Relaxed surfaces of Cu7Sn6Bi2 (P-3m1)

Miller indices refer to the conventional cell with roughly a = 4.2 Å, c = 20.1 Å. A slab's termination, or an adsorbate's site, needn't be the most stable one. Unless it was free, the lattice is the bulk crystal's, which may come from another functional.

A (0001) slab (2 Bi, 7 Cu and 6 Sn atoms), relaxed in r2SCAN:
15
Lattice="4.1294 0 0 -2.0647 3.5761 0 0 0 32.2211" pbc="T T F"
Bi 0 2.384 7.257
Cu 0 0 8.572
Sn 2.065 1.192 9.719
Cu 0 0 11.102
Sn 0 2.384 12.349
Cu 0 0 13.6
Sn 2.065 1.192 14.852
Cu 0 0 16.111
Sn 0 2.384 17.369
Cu 0 0 18.621
Sn 2.065 1.192 19.872
Cu 0 0 21.119
Sn 0 2.384 22.502
Cu 0 0 23.649
Bi 2.065 1.192 24.964

A (0001) slab with H added as an adsorbate (6 Bi, 21 Cu, 1 H and 18 Sn atoms), relaxed in r2SCAN with the first 24 atoms held:
46
Lattice="0 7.1523 0 -6.194 3.5761 0 0 0 32.2211" pbc="T T F"
Bi -4.129 2.384 6.007
Bi 0 2.384 6.007
Bi -2.065 5.96 6.007
Cu 0 0 7.322
Cu -2.065 3.576 7.322
Cu -4.129 7.152 7.322
Sn -2.065 1.192 8.469
Sn -4.129 4.768 8.469
Sn 0 4.768 8.469
Cu 0 0 9.852
Cu -2.065 3.576 9.852
Cu -4.129 7.152 9.852
Sn -4.129 2.384 11.099
Sn 0 2.384 11.099
Sn -2.065 5.96 11.099
Cu 0 0 12.35
Cu -2.065 3.576 12.35
Cu -4.129 7.152 12.35
Sn -2.065 1.192 13.602
Sn -4.129 4.768 13.602
Sn 0 4.768 13.602
Cu 0 0 14.861
Cu -2.065 3.576 14.861
Cu -4.129 7.152 14.861
Sn -4.134 2.387 16.119
Sn -0.003 2.379 16.13
Sn -2.062 5.965 16.13
Cu -6.192 3.575 17.376
Cu -2.07 3.578 17.352
Cu -4.134 7.156 17.352
Sn -2.074 1.197 18.585
Sn -4.127 4.773 18.58
Sn -0.003 4.764 18.58
Cu -2.049 3.59 19.847
Cu -4.134 7.132 19.847
Cu -0.014 0.008 19.886
Sn -4.121 2.379 21.147
Sn -0.019 2.384 21.251
Sn -2.074 5.976 21.251
Cu -2.122 3.585 22.342
Cu -4.166 7.198 22.342
Cu -6.18 3.568 22.403
Bi -2.143 1.237 23.662
Bi -0.034 4.631 23.733
Bi -4.028 4.866 23.733
H -5.6 3.233 23.827

A (0001) slab with H added as an adsorbate (6 Bi, 21 Cu, 1 H and 18 Sn atoms), relaxed in r2SCAN with the first 24 atoms held:
46
Lattice="0 7.1523 0 -6.194 3.5761 0 0 0 32.2211" pbc="T T F"
Bi -4.129 2.384 6.007
Bi 0 2.384 6.007
Bi -2.065 5.96 6.007
Cu 0 0 7.322
Cu -2.065 3.576 7.322
Cu -4.129 7.152 7.322
Sn -2.065 1.192 8.469
Sn -4.129 4.768 8.469
Sn 0 4.768 8.469
Cu 0 0 9.852
Cu -2.065 3.576 9.852
Cu -4.129 7.152 9.852
Sn -4.129 2.384 11.099
Sn 0 2.384 11.099
Sn -2.065 5.96 11.099
Cu 0 0 12.35
Cu -2.065 3.576 12.35
Cu -4.129 7.152 12.35
Sn -2.065 1.192 13.602
Sn -4.129 4.768 13.602
Sn 0 4.768 13.602
Cu 0 0 14.861
Cu -2.065 3.576 14.861
Cu -4.129 7.152 14.861
Sn -4.133 2.386 16.131
Sn -6.192 5.955 16.126
Sn -2.059 5.961 16.126
Cu -0.005 0.003 17.379
Cu -2.066 3.569 17.353
Cu -4.124 7.157 17.353
Sn -2.072 1.196 18.593
Sn -4.125 4.768 18.58
Sn -6.191 8.34 18.58
Cu -2.047 3.587 19.845
Cu -4.13 7.131 19.845
Cu -0.007 0.004 19.897
Sn -4.116 2.376 21.184
Sn -2.043 5.924 21.232
Sn -6.151 5.959 21.232
Cu -2.029 3.529 22.338
Cu -4.071 7.145 22.338
Cu -6.158 3.555 22.422
Bi -4.032 4.783 23.671
Bi -6.158 8.252 23.671
H -0.682 0.394 23.806
Bi -2.404 1.388 23.891

A (0001) slab (6 Bi, 21 Cu and 18 Sn atoms), relaxed in r2SCAN with the first 24 atoms held:
45
Lattice="0 7.1523 0 -6.194 3.5761 0 0 0 32.2211" pbc="T T F"
Bi -4.129 2.384 6.007
Bi 0 2.384 6.007
Bi -2.065 5.96 6.007
Cu 0 0 7.322
Cu -2.065 3.576 7.322
Cu -4.129 7.152 7.322
Sn -2.065 1.192 8.469
Sn -4.129 4.768 8.469
Sn 0 4.768 8.469
Cu 0 0 9.852
Cu -2.065 3.576 9.852
Cu -4.129 7.152 9.852
Sn -4.129 2.384 11.099
Sn 0 2.384 11.099
Sn -2.065 5.96 11.099
Cu 0 0 12.35
Cu -2.065 3.576 12.35
Cu -4.129 7.152 12.35
Sn -2.065 1.192 13.602
Sn -4.129 4.768 13.602
Sn 0 4.768 13.602
Cu 0 0 14.861
Cu -2.065 3.576 14.861
Cu -4.129 7.152 14.861
Sn -4.13 2.384 16.125
Sn -0.001 2.384 16.125
Sn -2.065 5.961 16.125
Cu 0 0 17.361
Cu -2.066 3.577 17.361
Cu -4.131 7.153 17.361
Sn -2.066 1.193 18.598
Sn -4.13 4.77 18.599
Sn -0.002 4.767 18.599
Cu 0 0 19.856
Cu -2.067 3.576 19.857
Cu -4.13 7.154 19.857
Sn -4.129 2.384 21.259
Sn -0.004 2.384 21.257
Sn -2.067 5.964 21.257
Cu 0 0 22.373
Cu -2.066 3.58 22.372
Cu -4.133 7.152 22.372
Bi -2.069 1.195 23.679
Bi -4.131 4.768 23.679
Bi -0.001 4.77 23.679
